Relaxed structures from a DFT study of interstitial C near the interface of SiO2 on the polar faces of 4H-SiC

They can include metastable forms and reference structures, such as a clean host or a free molecule. Learned potentials proposed many of the starting structures, and made any amorphous part.

A periodic cell (C92H8O63Si120, charge +1, net moment 1 μB), relaxed in r2SCAN:
283
Lattice="11.0972 0 0 -0.4268 11.089 0 -0.8096 0.6209 25.9901" pbc="T T T"
C 4.071 4.614 0.504
C 4.94 1.626 0.642
C 6.19 6.858 0.622
C 3.158 7.566 0.584
C 7.97 1.011 0.737
C 1.897 2.364 0.748
C 0.959 5.27 0.691
C 8.294 9.031 0.69
C 5.312 9.805 0.747
C 10.869 0.103 0.763
C 10.01 3.032 0.779
C 7.048 3.867 0.765
C 9.182 6.031 0.837
C 0.177 8.277 0.806
C 2.332 10.539 0.754
Si 3.632 2.874 1.241
Si 2.74 5.804 1.17
Si 6.608 2.154 1.348
Si 5.753 5.107 1.276
Si 4.882 8.074 1.266
Si 1.887 8.805 1.345
Si 7.041 10.306 1.274
Si 1.472 0.648 1.382
Si 0.604 3.554 1.374
Si 8.745 4.289 1.417
Si -0.221 6.563 1.425
Si 7.886 7.324 1.352
Si 9.994 9.498 1.387
Si 4.046 11.029 1.357
Si 9.639 1.347 1.5
C 2.748 5.82 3.109
C 6.602 2.134 3.228
C 3.626 2.883 3.156
C 0.622 3.591 3.25
C 5.738 5.103 3.168
C 7.878 7.307 3.221
C 4.881 8.049 3.16
C 1.912 8.783 3.219
C 7.037 10.295 3.184
C 4.043 11.02 3.228
C 1.478 0.653 3.254
C 9.607 1.371 3.329
C 8.737 4.332 3.274
C -0.219 6.552 3.275
C 10.005 9.51 3.258
Si 5.317 3.373 3.835
Si 2.341 4.105 3.82
Si 4.451 6.326 3.803
Si 1.496 7.051 3.847
Si 6.59 8.556 3.824
Si 3.616 9.288 3.848
Si 6.176 0.414 3.86
Si 3.192 1.162 3.857
Si 0.215 1.879 3.921
Si 8.303 2.612 3.9
Si 10.45 4.825 3.893
Si 7.445 5.579 3.852
Si 9.589 7.791 3.886
Si 0.624 10.013 3.88
Si 8.729 10.736 3.902
C 6.173 0.406 5.747
C 5.317 3.372 5.732
C 2.345 4.112 5.726
C 7.444 5.585 5.737
C 4.456 6.332 5.707
C 1.495 7.06 5.737
C 6.588 8.552 5.72
C 3.613 9.289 5.741
C 3.189 1.16 5.753
C 0.204 1.885 5.79
C 8.299 2.617 5.771
C 10.447 4.837 5.766
C 9.587 7.794 5.762
C 0.626 10.017 5.768
C 8.726 10.742 5.776
Si 1.486 0.658 6.405
Si 9.582 1.383 6.391
Si 6.588 2.127 6.38
Si 3.617 2.882 6.385
Si 0.642 3.617 6.384
Si 8.73 4.35 6.374
Si 5.731 5.102 6.357
Si 2.765 5.832 6.378
Si -0.214 6.566 6.373
Si 7.865 7.317 6.361
Si 4.886 8.054 6.366
Si 1.912 8.785 6.386
Si 10.013 9.52 6.4
Si 7.016 10.266 6.394
Si 4.04 11.013 6.388
C 8.731 4.353 8.246
C 5.726 5.107 8.237
C -0.211 6.576 8.244
C 7.862 7.328 8.233
C 1.481 0.664 8.289
C 9.579 1.385 8.258
C 6.581 2.121 8.258
C 3.615 2.88 8.281
C 0.646 3.622 8.258
C 2.761 5.836 8.273
C 4.887 8.057 8.258
C 1.909 8.791 8.273
C 10.013 9.529 8.279
C 7.014 10.273 8.282
C 4.035 11.013 8.281
Si 6.992 3.854 8.84
Si 9.163 6.11 8.83
Si 7.874 0.913 8.918
Si 4.883 1.646 8.941
Si 1.911 2.396 8.928
Si 10.04 3.102 8.855
Si 4.034 4.604 8.919
Si 1.054 5.342 8.914
Si 6.164 6.827 8.89
Si 3.189 7.56 8.918
Si 0.199 8.296 8.904
Si 8.297 9.041 8.906
Si 5.309 9.778 8.923
Si 2.333 10.517 8.918
Si -0.662 11.261 8.912
C 10.05 3.096 10.714
C 6.983 3.848 10.69
C 9.16 6.12 10.677
C 7.876 0.922 10.826
C 1.907 2.408 10.832
C 4.036 4.608 10.825
C 1.05 5.342 10.822
C 6.164 6.829 10.786
C 3.191 7.566 10.823
C 0.193 8.295 10.792
C 8.294 9.045 10.799
C 5.307 9.782 10.825
C 2.326 10.523 10.805
C -0.669 11.273 10.801
C 4.878 1.649 10.869
Si 8.73 4.355 11.111
Si 1.471 0.674 11.417
Si 5.769 5.093 11.398
Si -0.26 6.561 11.405
Si 7.879 7.3 11.396
Si 1.895 8.799 11.427
Si 10.012 9.542 11.403
Si 7.017 10.28 11.446
Si 9.585 1.426 11.457
Si 6.604 2.164 11.457
Si 3.599 2.901 11.507
Si 0.603 3.622 11.464
Si 2.762 5.843 11.463
Si 4.899 8.06 11.469
Si 4.02 10.997 11.485
C 8.735 4.343 12.834
C 1.473 0.68 13.274
C 5.811 5.084 13.278
C -0.29 6.537 13.308
C 7.896 7.275 13.294
C 1.873 8.799 13.301
C 10.012 9.562 13.272
C 7.015 10.284 13.334
C 9.581 1.457 13.432
C 6.616 2.181 13.39
C 0.562 3.63 13.419
C 2.779 5.861 13.369
C 4.913 8.058 13.412
C 4.016 10.983 13.408
C 3.58 2.923 13.471
Si 7.632 5.442 13.81
Si 8.352 2.883 13.891
Si 10.191 4.796 13.863
Si 4.549 6.303 13.933
Si 1.416 7.076 13.907
Si 9.591 7.819 13.86
Si 0.613 10.048 13.897
Si 8.725 10.785 13.932
Si 6.164 0.434 13.975
Si 3.159 1.15 13.973
Si 0.22 1.878 14.001
Si 5.344 3.417 13.974
Si 6.655 8.532 13.971
Si 3.551 9.221 14.04
Si 2.244 4.198 14.057
C 8.715 4.41 15.159
H 1.254 7.15 15.354
O 9.528 7.959 15.491
O 0.664 10.219 15.546
O 6.049 0.452 15.594
O 2.951 1.033 15.606
O 5.506 3.634 15.608
O 4.784 6.174 15.565
O 6.977 8.58 15.606
O 8.729 10.539 15.566
O 0.417 1.667 15.664
O 1.994 4.484 15.678
O 3.318 8.954 15.66
Si 8.477 9.028 16.131
Si 1.521 0.556 16.229
H 8.695 4.453 16.245
Si 5.183 4.926 16.532
H 10.388 1.755 17.125
Si 2.398 5.145 17.111
O 2.434 6.761 17.107
Si 3.053 8.264 17.119
Si 6.198 0.787 17.152
O 7.431 1.819 17.323
O 3.881 4.583 17.431
O 4.864 1.516 17.742
O 6.278 5.304 17.657
O 8.737 8.999 17.7
O 1.632 0.441 17.836
O 4.503 8.217 17.818
O 6.037 10.451 17.896
O 9.995 1.553 17.986
O 2.051 9.119 18.067
Si 8.586 2.198 18.388
O 1.503 4.611 18.355
O 8.728 3.819 18.517
O 8.957 6.526 18.702
Si 5.553 9.099 18.652
Si 8.36 8.02 18.921
Si 1.46 10.347 18.939
O 6.749 8.078 19.023
Si 4.563 2.264 19.152
Si 5.895 5.076 19.255
O 3.009 2.665 19.351
O 5.51 3.519 19.434
Si 8.711 5.12 19.483
Si 1.887 3.763 19.691
H 4.84 5.967 19.732
O 0.058 10.033 19.675
O 8.12 1.532 19.793
O 4.863 9.572 20.031
O 7.239 5.278 20.142
O 2.503 10.699 20.156
O 4.988 1.189 20.276
O 0.548 3.04 20.252
O 8.977 8.652 20.261
O 9.817 4.916 20.644
Si 4.05 10.806 20.661
Si 10.031 9.743 20.793
O 2.402 4.758 20.913
Si 8.653 1.233 21.277
Si -0.519 3.652 21.318
O 9.237 11.057 21.289
O 9.51 2.533 21.749
O 0.99 6.783 21.867
O -0.385 9.043 22.09
O 7.352 0.967 22.232
Si 1.619 5.327 22.215
O 4.465 10.752 22.237
O 0.397 4.281 22.541
Si -0.044 7.642 22.766
Si 5.634 11.531 23.067
O 9.777 6.715 23.153
C 3.408 8.148 23.445
O 2.556 5.641 23.538
O 4.611 8.195 23.522
O 5.306 1.577 23.916
O 8.787 4.383 24.062
O 4.025 3.682 24.18
O 0.684 7.973 24.194
O 6.154 10.52 24.221
O 2.694 1.502 24.333
O 9.83 2.043 24.324
O 5.094 5.962 24.322
O 6.97 8.179 24.28
O 8.745 10.419 24.315
O 0.034 11.23 24.328
O 2.349 10.014 24.363
Si 9.535 5.79 24.455
Si 3.669 5.155 24.634
Si 4.099 2.194 24.758
Si 5.659 7.397 24.789
Si 2.085 8.468 24.762
Si 7.392 9.69 24.827
Si 1.522 11.295 24.911
Si 9.678 11.641 24.894
Si 8.808 3.08 25.046
O -0.126 5.617 25.248
O 7.493 2.06 25.326
O 8.476 6.594 25.383
H 1.005 2.993 25.642
H 4.484 10.468 25.645
H 6.3 4.451 25.663
H -0.674 8.865 25.704

A periodic cell (C92H8O63Si120, charge +1, net moment 1 μB), relaxed in r2SCAN:
283
Lattice="11.0972 0 0 -0.4268 11.089 0 -0.8096 0.6209 25.9901" pbc="T T T"
C 4.053 4.612 0.519
C 4.933 1.624 0.647
C 3.17 7.576 0.61
C 7.966 1.017 0.732
C 0.957 5.278 0.708
C 6.171 6.852 0.679
C 8.283 9.02 0.683
C 2.328 10.539 0.749
C 10.861 0.099 0.754
C 1.89 2.364 0.75
C 10.01 3.034 0.779
C 7.035 3.873 0.76
C 9.178 6.045 0.82
C 0.18 8.272 0.796
C 5.308 9.802 0.763
Si 3.623 2.871 1.249
Si 2.735 5.809 1.185
Si 6.602 2.156 1.346
Si 5.738 5.101 1.294
Si 4.88 8.078 1.313
Si 1.885 8.808 1.346
Si 7.038 10.308 1.273
Si 1.464 0.646 1.377
Si 0.601 3.556 1.379
Si 8.739 4.296 1.398
Si -0.227 6.566 1.431
Si 7.877 7.32 1.361
Si 9.989 9.492 1.376
Si 4.04 11.029 1.361
Si 9.636 1.348 1.496
C 2.744 5.824 3.12
C 6.597 2.137 3.227
C 3.62 2.882 3.163
C 5.73 5.1 3.182
C 7.874 7.308 3.229
C 4.876 8.053 3.191
C 1.908 8.786 3.222
C 7.034 10.296 3.184
C 4.037 11.02 3.233
C 1.472 0.652 3.252
C 9.604 1.372 3.326
C 0.618 3.593 3.253
C 8.733 4.338 3.261
C -0.225 6.556 3.28
C 10 9.508 3.251
Si 5.311 3.37 3.842
Si 2.337 4.106 3.826
Si 4.446 6.325 3.819
Si 6.589 8.559 3.835
Si 6.172 0.416 3.861
Si 3.186 1.162 3.86
Si 0.211 1.88 3.921
Si 8.3 2.616 3.894
Si 10.444 4.827 3.893
Si 7.44 5.58 3.855
Si 1.492 7.054 3.853
Si 9.584 7.792 3.89
Si 3.608 9.292 3.861
Si 0.618 10.014 3.879
Si 8.727 10.738 3.9
C 6.169 0.407 5.748
C 5.313 3.371 5.737
C 2.341 4.114 5.731
C 7.44 5.586 5.74
C 4.452 6.332 5.718
C 1.491 7.062 5.742
C 6.586 8.554 5.728
C 3.184 1.161 5.756
C 0.201 1.886 5.79
C 8.296 2.62 5.768
C 10.442 4.838 5.766
C 9.583 7.796 5.766
C 3.607 9.291 5.75
C 0.621 10.018 5.768
C 8.723 10.743 5.775
Si 1.481 0.658 6.407
Si 9.578 1.385 6.391
Si 6.585 2.128 6.381
Si 3.612 2.882 6.389
Si 0.638 3.618 6.386
Si 8.726 4.351 6.376
Si 5.728 5.101 6.363
Si 2.76 5.833 6.384
Si -0.219 6.567 6.376
Si 7.862 7.318 6.365
Si 4.882 8.056 6.373
Si 1.906 8.787 6.391
Si 10.009 9.521 6.402
Si 7.013 10.268 6.398
Si 4.036 11.015 6.392
C 8.728 4.353 8.248
C 5.723 5.107 8.242
C -0.215 6.577 8.247
C 7.859 7.328 8.237
C 1.477 0.664 8.291
C 9.575 1.386 8.258
C 6.578 2.122 8.259
C 3.611 2.88 8.284
C 0.642 3.623 8.259
C 2.757 5.836 8.278
C 4.883 8.058 8.263
C 1.905 8.791 8.277
C 10.009 9.53 8.281
C 7.011 10.274 8.285
C 4.032 11.015 8.284
Si 6.989 3.854 8.843
Si 9.159 6.11 8.833
Si 7.871 0.914 8.921
Si 4.88 1.647 8.944
Si 1.907 2.397 8.93
Si 10.036 3.103 8.857
Si 4.031 4.604 8.923
Si 1.05 5.342 8.917
Si 6.161 6.827 8.894
Si 3.185 7.561 8.922
Si 0.195 8.296 8.907
Si 8.294 9.042 8.909
Si 5.306 9.779 8.926
Si 2.329 10.518 8.921
Si -0.667 11.262 8.914
C 10.046 3.096 10.716
C 6.98 3.849 10.692
C 9.157 6.12 10.68
C 7.873 0.922 10.828
C 1.903 2.409 10.834
C 4.033 4.609 10.828
C 1.047 5.343 10.824
C 6.161 6.829 10.789
C 3.188 7.567 10.825
C 0.189 8.295 10.796
C 8.291 9.045 10.801
C 5.305 9.783 10.828
C 2.322 10.523 10.807
C -0.672 11.274 10.803
C 4.875 1.65 10.87
Si 8.727 4.355 11.114
Si 1.467 0.675 11.419
Si 5.766 5.093 11.4
Si -0.263 6.561 11.409
Si 7.877 7.299 11.4
Si 1.892 8.799 11.429
Si 10.009 9.543 11.406
Si 7.015 10.28 11.448
Si 9.582 1.426 11.46
Si 6.601 2.164 11.459
Si 3.596 2.901 11.509
Si 0.599 3.622 11.466
Si 2.759 5.843 11.465
Si 4.896 8.06 11.472
Si 4.017 10.998 11.486
C 8.733 4.342 12.837
C 1.47 0.68 13.275
C 5.808 5.084 13.28
C -0.292 6.537 13.311
C 7.893 7.275 13.296
C 1.871 8.799 13.304
C 10.01 9.562 13.275
C 7.013 10.284 13.335
C 9.578 1.457 13.435
C 6.613 2.18 13.392
C 0.559 3.63 13.42
C 2.776 5.861 13.37
C 4.911 8.059 13.414
C 4.013 10.983 13.407
C 3.577 2.924 13.472
Si 7.63 5.441 13.812
Si 8.349 2.882 13.894
Si 10.189 4.796 13.866
Si 4.546 6.303 13.933
Si 1.414 7.076 13.91
Si 9.589 7.819 13.863
Si 0.611 10.049 13.899
Si 8.723 10.784 13.936
Si 6.161 0.432 13.972
Si 3.157 1.15 13.972
Si 0.218 1.878 14.002
Si 5.342 3.417 13.975
Si 6.654 8.532 13.975
Si 3.55 9.221 14.042
Si 2.24 4.199 14.058
C 8.712 4.41 15.162
H 1.253 7.151 15.357
O 9.527 7.959 15.495
O 0.663 10.22 15.547
O 6.043 0.445 15.589
O 2.95 1.033 15.605
O 5.505 3.634 15.608
O 4.78 6.175 15.565
O 6.977 8.579 15.609
O 8.726 10.537 15.57
O 0.418 1.668 15.664
O 1.987 4.487 15.678
O 3.321 8.954 15.662
Si 8.476 9.027 16.137
Si 1.521 0.556 16.23
H 8.692 4.452 16.248
Si 5.179 4.926 16.53
Si 6.2 0.779 17.146
H 10.388 1.757 17.107
Si 2.394 5.147 17.111
O 2.437 6.763 17.108
Si 3.061 8.264 17.122
O 7.431 1.814 17.31
O 3.875 4.58 17.426
O 4.866 1.505 17.737
O 6.27 5.309 17.657
O 8.739 8.995 17.706
O 1.635 0.441 17.835
O 4.513 8.215 17.819
O 6.05 10.444 17.886
O 9.997 1.552 17.969
O 2.062 9.121 18.069
Si 8.586 2.185 18.377
O 1.498 4.612 18.353
O 8.713 3.806 18.516
O 8.945 6.515 18.692
Si 5.56 9.1 18.653
Si 8.367 8.014 18.928
Si 1.466 10.348 18.939
O 6.757 8.086 19.041
Si 4.554 2.261 19.14
O 2.993 2.642 19.319
Si 5.879 5.079 19.252
O 5.49 3.523 19.423
Si 8.694 5.111 19.475
Si 1.876 3.739 19.677
H 4.827 5.973 19.729
O 0.06 10.036 19.667
O 8.126 1.496 19.774
O 4.868 9.589 20.022
O 7.225 5.273 20.138
O 0.525 3.025 20.223
O 2.502 10.701 20.16
O 4.981 1.199 20.274
O 9.008 8.624 20.269
O 9.798 4.907 20.636
Si 4.051 10.814 20.66
Si 10.052 9.729 20.797
O 2.405 4.699 20.917
Si 8.652 1.209 21.264
Si -0.538 3.635 21.294
O 9.237 11.032 21.297
O 9.497 2.516 21.733
O 1.011 6.743 21.809
O -0.323 9.043 22.084
O 7.352 0.963 22.222
Si 1.605 5.28 22.201
O 4.47 10.769 22.234
O 0.369 4.253 22.52
O 3.92 8.131 22.603
Si 0.044 7.638 22.742
Si 5.628 11.555 23.062
O 9.846 6.756 23.171
O 2.473 5.557 23.562
C 3.897 8.118 23.775
O 5.292 1.602 23.898
O 8.794 4.421 24.089
O 0.886 7.939 24.116
O 4.061 3.698 24.211
O 6.797 8.214 24.248
O 6.138 10.574 24.244
O 2.679 1.521 24.338
O 9.818 2.039 24.316
O 4.987 6.028 24.299
O 2.393 10.039 24.349
O 8.723 10.403 24.312
O 0.028 11.214 24.327
Si 9.545 5.836 24.462
Si 3.609 5.149 24.644
Si 4.094 2.201 24.761
Si 5.501 7.463 24.843
Si 2.213 8.501 24.79
Si 7.351 9.69 24.819
Si 1.522 11.296 24.903
Si 9.664 11.631 24.881
Si 8.811 3.093 25.043
O 7.487 2.079 25.323
O -0.127 5.649 25.267
O 8.497 6.699 25.36
H 1.001 2.997 25.644
H 6.269 4.465 25.655
H -0.663 8.853 25.692
H 4.474 10.453 25.66

A periodic cell (C92H8O63Si120, charge +2), relaxed in r2SCAN:
283
Lattice="11.0972 0 0 -0.4268 11.089 0 -0.8096 0.6209 25.9901" pbc="T T T"
C 4.092 4.633 0.513
C 3.205 7.558 0.53
C 4.951 1.622 0.623
C 10.876 0.109 0.747
C 7.969 1.006 0.745
C 1.904 2.375 0.73
C 0.912 5.285 0.689
C 6.291 6.804 0.698
C 8.297 9.02 0.69
C 5.326 9.791 0.736
C 2.344 10.541 0.715
C 10.001 3.034 0.768
C 7.039 3.849 0.782
C 0.182 8.277 0.773
C 9.104 6.021 0.862
Si 2.736 5.805 1.139
Si 3.644 2.874 1.236
Si 4.935 8.052 1.243
Si 5.764 5.089 1.336
Si 1.901 8.811 1.317
Si 7.043 10.304 1.284
Si 4.057 11.02 1.341
Si 1.482 0.652 1.366
Si 6.603 2.135 1.369
Si 0.598 3.55 1.363
Si 8.731 4.259 1.448
Si -0.243 6.574 1.394
Si 10.002 9.506 1.379
Si 9.642 1.342 1.499
Si 7.894 7.358 1.468
C 3.631 2.881 3.148
C 2.738 5.821 3.079
C 4.892 8.037 3.142
C 1.484 0.653 3.236
C 6.599 2.128 3.239
C 0.62 3.594 3.234
C 5.74 5.091 3.201
C -0.253 6.557 3.246
C 1.917 8.778 3.188
C 10.009 9.511 3.249
C 7.039 10.291 3.187
C 4.046 11.014 3.213
C 9.609 1.37 3.324
C 8.732 4.325 3.287
C 7.887 7.318 3.291
Si 2.341 4.103 3.811
Si 4.446 6.323 3.805
Si 1.485 7.049 3.824
Si 3.621 9.281 3.835
Si 6.175 0.408 3.868
Si 3.196 1.158 3.852
Si 0.219 1.878 3.917
Si 8.302 2.602 3.914
Si 5.315 3.362 3.856
Si 10.447 4.824 3.894
Si 7.445 5.575 3.886
Si 9.595 7.804 3.914
Si 6.584 8.562 3.851
Si 0.63 10.015 3.87
Si 8.733 10.736 3.907
C 6.173 0.403 5.748
C 3.191 1.158 5.745
C 5.317 3.367 5.741
C 2.346 4.112 5.714
C 4.452 6.331 5.704
C 1.489 7.058 5.715
C 6.584 8.554 5.734
C 3.613 9.285 5.727
C 0.207 1.884 5.782
C 8.3 2.614 5.777
C 10.447 4.838 5.761
C 7.445 5.583 5.755
C 9.593 7.798 5.776
C 0.63 10.017 5.755
C 8.728 10.741 5.776
Si 1.489 0.657 6.404
Si 9.585 1.381 6.398
Si 6.588 2.123 6.39
Si 3.615 2.879 6.389
Si 0.644 3.616 6.384
Si 8.733 4.346 6.386
Si 5.728 5.1 6.367
Si 2.761 5.831 6.375
Si -0.212 6.565 6.379
Si 7.867 7.319 6.375
Si 4.882 8.053 6.374
Si 1.912 8.783 6.379
Si 10.018 9.523 6.408
Si 7.017 10.267 6.406
Si 4.04 11.009 6.389
C 5.725 5.107 8.241
C -0.208 6.575 8.245
C 7.864 7.329 8.24
C 1.482 0.663 8.285
C 9.582 1.385 8.26
C 6.582 2.12 8.262
C 3.614 2.879 8.28
C 0.647 3.621 8.255
C 8.734 4.351 8.25
C 2.759 5.835 8.268
C 4.886 8.056 8.26
C 1.91 8.788 8.265
C 10.016 9.531 8.282
C 7.017 10.274 8.287
C 4.036 11.011 8.278
Si 6.993 3.853 8.846
Si 9.165 6.11 8.837
Si 7.877 0.913 8.926
Si 4.882 1.645 8.945
Si 1.912 2.394 8.931
Si 10.043 3.101 8.861
Si 4.033 4.603 8.923
Si 1.055 5.34 8.918
Si 6.165 6.827 8.897
Si 3.189 7.559 8.92
Si 0.202 8.295 8.907
Si 8.3 9.043 8.914
Si 5.31 9.777 8.927
Si 2.333 10.515 8.918
Si -0.659 11.261 8.918
C 10.053 3.096 10.717
C 6.984 3.849 10.692
C 9.163 6.12 10.681
C 7.879 0.922 10.83
C 1.908 2.408 10.833
C 4.037 4.608 10.826
C 1.052 5.342 10.823
C 6.166 6.829 10.789
C 3.192 7.565 10.823
C 0.195 8.294 10.793
C 8.296 9.046 10.803
C 5.309 9.782 10.827
C 2.327 10.522 10.803
C -0.666 11.274 10.804
C 4.879 1.649 10.869
Si 8.733 4.355 11.116
Si 1.473 0.674 11.421
Si 5.77 5.093 11.402
Si -0.257 6.561 11.41
Si 7.881 7.3 11.402
Si 1.896 8.798 11.43
Si 10.015 9.543 11.409
Si 9.588 1.427 11.463
Si 6.605 2.164 11.461
Si 3.6 2.901 11.51
Si 0.605 3.622 11.47
Si 2.764 5.842 11.467
Si 4.9 8.06 11.473
Si 7.019 10.28 11.452
Si 4.021 10.997 11.487
C 8.738 4.343 12.838
C 1.476 0.68 13.278
C 5.813 5.085 13.282
C -0.286 6.538 13.311
C 7.898 7.276 13.298
C 1.876 8.8 13.303
C 10.015 9.563 13.276
C 7.016 10.286 13.34
C 9.584 1.459 13.435
C 6.618 2.182 13.391
C 0.566 3.631 13.424
C 2.781 5.861 13.373
C 4.916 8.059 13.415
C 4.018 10.984 13.407
C 3.582 2.924 13.473
Si 7.635 5.442 13.814
Si 8.354 2.883 13.895
Si 10.194 4.797 13.868
Si 4.552 6.303 13.937
Si 1.419 7.076 13.911
Si 9.594 7.82 13.863
Si 0.616 10.049 13.902
Si 8.728 10.787 13.936
Si 6.164 0.436 13.977
Si 3.162 1.151 13.975
Si 0.223 1.878 14.004
Si 5.346 3.417 13.976
Si 6.659 8.533 13.977
Si 3.554 9.222 14.04
Si 2.246 4.199 14.063
C 8.717 4.411 15.163
H 1.258 7.151 15.359
O 9.534 7.961 15.495
O 6.032 0.468 15.595
O 2.958 1.036 15.61
O 5.507 3.63 15.611
O 4.786 6.172 15.57
O 6.983 8.582 15.613
O 0.671 10.22 15.551
O 8.733 10.543 15.57
O 0.422 1.667 15.669
O 1.999 4.484 15.688
O 3.324 8.957 15.66
Si 8.485 9.032 16.133
Si 1.528 0.558 16.232
H 8.697 4.456 16.249
Si 5.187 4.923 16.533
H 10.39 1.748 17.103
Si 2.407 5.148 17.118
O 2.449 6.763 17.113
Si 3.067 8.265 17.116
Si 6.203 0.8 17.151
O 7.429 1.844 17.307
O 3.888 4.579 17.44
O 6.284 5.302 17.66
O 8.755 9.002 17.704
O 1.643 0.443 17.841
O 4.873 1.508 17.782
O 4.519 8.227 17.815
O 6.069 10.46 17.881
O 9.999 1.56 17.97
O 2.067 9.117 18.073
Si 8.591 2.203 18.369
O 1.514 4.628 18.375
O 8.741 3.82 18.538
Si 5.576 9.111 18.633
O 8.97 6.525 18.708
Si 8.374 8.021 18.918
Si 1.477 10.347 18.937
O 6.764 8.085 19.023
Si 4.568 2.276 19.179
Si 5.896 5.085 19.255
O 3.013 2.68 19.383
O 5.514 3.531 19.456
Si 8.711 5.126 19.492
Si 1.882 3.772 19.706
H 4.841 5.978 19.729
O 0.079 10.025 19.684
O 8.118 1.518 19.766
O 4.891 9.602 20.011
O 7.238 5.293 20.148
O 2.516 10.69 20.166
O 4.979 1.215 20.328
O 0.538 3.049 20.261
O 8.996 8.64 20.267
O 9.803 4.926 20.678
Si 4.065 10.813 20.659
Si 10.038 9.747 20.782
O 2.369 4.761 20.958
Si 8.647 1.222 21.247
Si -0.541 3.641 21.319
O 9.245 11.059 21.277
O 9.484 2.527 21.743
O 0.891 6.731 21.925
O -0.384 9.058 22.103
O 7.352 0.95 22.203
O 3.855 7.912 22.245
O 4.484 10.71 22.243
Si 1.567 5.286 22.259
O 0.354 4.24 22.583
Si -0.108 7.656 22.789
Si 5.623 11.565 23.04
O 9.624 6.859 23.235
C 3.339 7.977 23.233
O 2.516 5.626 23.584
O 5.279 1.656 23.804
O 8.67 4.402 24.063
O 4.133 3.769 24.22
O 0.741 7.968 24.166
O 6.794 8.317 24.16
O 2.706 1.553 24.315
O 9.799 2.065 24.318
O 5.049 6.188 24.274
O 2.372 10.036 24.292
O 8.727 10.435 24.317
O 6.138 10.671 24.289
O 0.039 11.263 24.304
Si 9.309 5.845 24.444
Si 4.123 2.245 24.73
Si 3.699 5.228 24.651
Si 2.108 8.521 24.749
Si 7.336 9.754 24.818
Si 1.538 11.328 24.87
Si 9.674 11.659 24.875
Si 8.765 3.082 25.045
Si 6.164 7.111 25.019
O 7.448 2.081 25.332
O -0.395 5.806 25.282
O 7.954 6.506 25.34
H 1.016 3 25.624
H 4.512 10.461 25.635
H 6.271 4.39 25.681
H -0.683 8.891 25.671
